Relaxed surfaces of LiBSi (P63mc)

Miller indices refer to the conventional cell with roughly a = 3.5 Å, c = 5.8 Å. A slab's termination, or an adsorbate's site, needn't be the most stable one. Unless it was free, the lattice is the bulk crystal's, which may come from another functional.

A (0001) slab (6 B, 6 Li and 6 Si atoms), relaxed in r2SCAN with the first 8 atoms held:
18
Lattice="3.515 0 0 -1.7575 3.0441 0 0 0 30.0628" pbc="T T F"
Li 0 0 11.433
Si 0 2.029 12.83
B 1.757 1.015 13.509
Li 0 0 14.333
Si 1.757 1.015 15.73
B 0 2.029 16.409
Li 0 0 17.233
Si 0 2.029 18.63
Si 0 2.029 7.06
B 1.757 1.015 7.542
Li 0 0 8.47
Si 1.757 1.015 9.921
B 0 2.029 10.568
B 1.757 1.015 19.167
Li 0 0 20.262
Si 1.757 1.015 21.736
B 0 2.029 22.1
Li 0 0 23.36

A (10-10) slab (10 B, 10 Li and 10 Si atoms), relaxed in r2SCAN:
30
Lattice="3.515 0 0 0 5.8001 0 0 0 29.2803" pbc="T T F"
Li 0 0.876 6.829
B 1.757 0.168 8.205
Si 1.757 2.12 8.279
Si 0 5.119 8.85
B 0 2.991 8.918
Li 1.757 3.847 10.045
Li 1.757 0.725 10.231
Si 0 2.205 11.05
B 0 5.777 11.104
B 1.757 2.88 12.076
Si 1.757 5.097 12.125
Li 0 0.828 13.124
Li 0 3.691 13.097
Si 1.757 2.203 14.131
B 1.757 5.787 14.15
B 0 2.887 15.131
Si 0 5.103 15.149
Li 1.757 0.791 16.184
Li 1.757 3.728 16.156
Si 0 2.197 17.156
B 0 5.78 17.204
B 1.757 2.877 18.177
Si 1.757 5.105 18.23
Li 0 3.625 19.049
Li 0 0.947 19.235
B 1.757 0.091 20.362
Si 1.757 2.219 20.43
Si 0 5.02 21.001
B 0 3.068 21.075
Li 1.757 3.777 22.451

A (10-13) slab (14 B, 14 Li and 14 Si atoms), relaxed in r2SCAN with the first 15 atoms held:
42
Lattice="3.515 0 0 1.7575 10.8184 0 0 0 25.241" pbc="T T F"
Li 1.757 9.234 10.474
Si 3.515 0.877 10.566
Li 1.757 2.54 11.29
B 1.757 0.385 11.683
Si 3.515 4.145 11.926
B 1.757 5.366 11.955
Li 3.515 6.664 12.106
Si 3.515 9.126 12.198
Li 1.757 10.788 12.922
B 1.757 8.634 13.315
Si 1.757 1.576 13.558
B 3.515 2.796 13.587
Li 1.757 4.094 13.738
Si 1.757 6.557 13.83
Li 3.515 8.219 14.554
Li 1.758 7.775 6.546
Li 3.515 3.382 6.645
Si 3.515 0.892 7.361
B 1.758 1.865 7.409
Si 3.515 6.216 7.495
B 1.758 9.782 8.127
B 1.758 5.592 8.455
Si 3.515 8.678 8.472
Si 1.758 3.336 8.879
Li 1.757 0.217 8.963
Li 3.515 5.033 9.633
B 3.515 2.937 10.058
Si 1.757 6.699 10.301
B 3.515 7.872 10.387
B 1.757 0.12 14.95
B 3.515 6.077 15.042
Si 1.758 9.844 15.127
Li 3.515 1.515 15.361
Si 3.515 3.906 15.6
B 1.758 3.154 16.551
Li 1.758 5.583 16.746
Si 3.515 7.686 16.876
Si 1.758 0.984 16.999
B 1.758 8.882 16.979
B 1.758 10.666 17.256
Li 3.515 3.07 18.01
Li 3.516 9.62 18.396

A (11-20) slab (12 B, 12 Li and 12 Si atoms), relaxed in r2SCAN:
36
Lattice="5.8001 0 0 0 6.0881 0 0 0 22.8474" pbc="T T F"
Li 0.863 0.159 6.632
Li 3.763 5.929 6.632
Si 4.978 2.182 7.125
Si 2.078 3.907 7.125
B 3.02 2.124 7.192
B 0.12 3.964 7.192
B 0.026 0.998 8.718
Si 2.228 0.966 8.682
B 2.926 5.09 8.718
Si 5.128 5.122 8.682
Li 0.848 2.944 8.953
Li 3.748 3.145 8.953
Li 0.829 0.012 10.485
Li 3.729 6.076 10.485
B 2.892 2.029 10.555
Si 5.105 2.021 10.567
Si 2.204 4.067 10.567
B 5.792 4.059 10.555
Si 2.204 1.023 12.281
B 5.792 1.015 12.292
B 2.892 5.073 12.292
Si 5.105 5.065 12.281
Li 3.729 3.032 12.362
Li 0.829 3.056 12.362
Li 3.748 0.1 13.895
Li 0.848 5.988 13.895
B 2.926 2.046 14.13
B 0.026 4.042 14.13
Si 5.128 2.078 14.165
Si 2.228 4.01 14.165
B 0.12 0.92 15.655
Si 2.078 0.862 15.722
B 3.02 5.168 15.655
Si 4.978 5.226 15.722
Li 3.763 2.885 16.216
Li 0.863 3.203 16.216
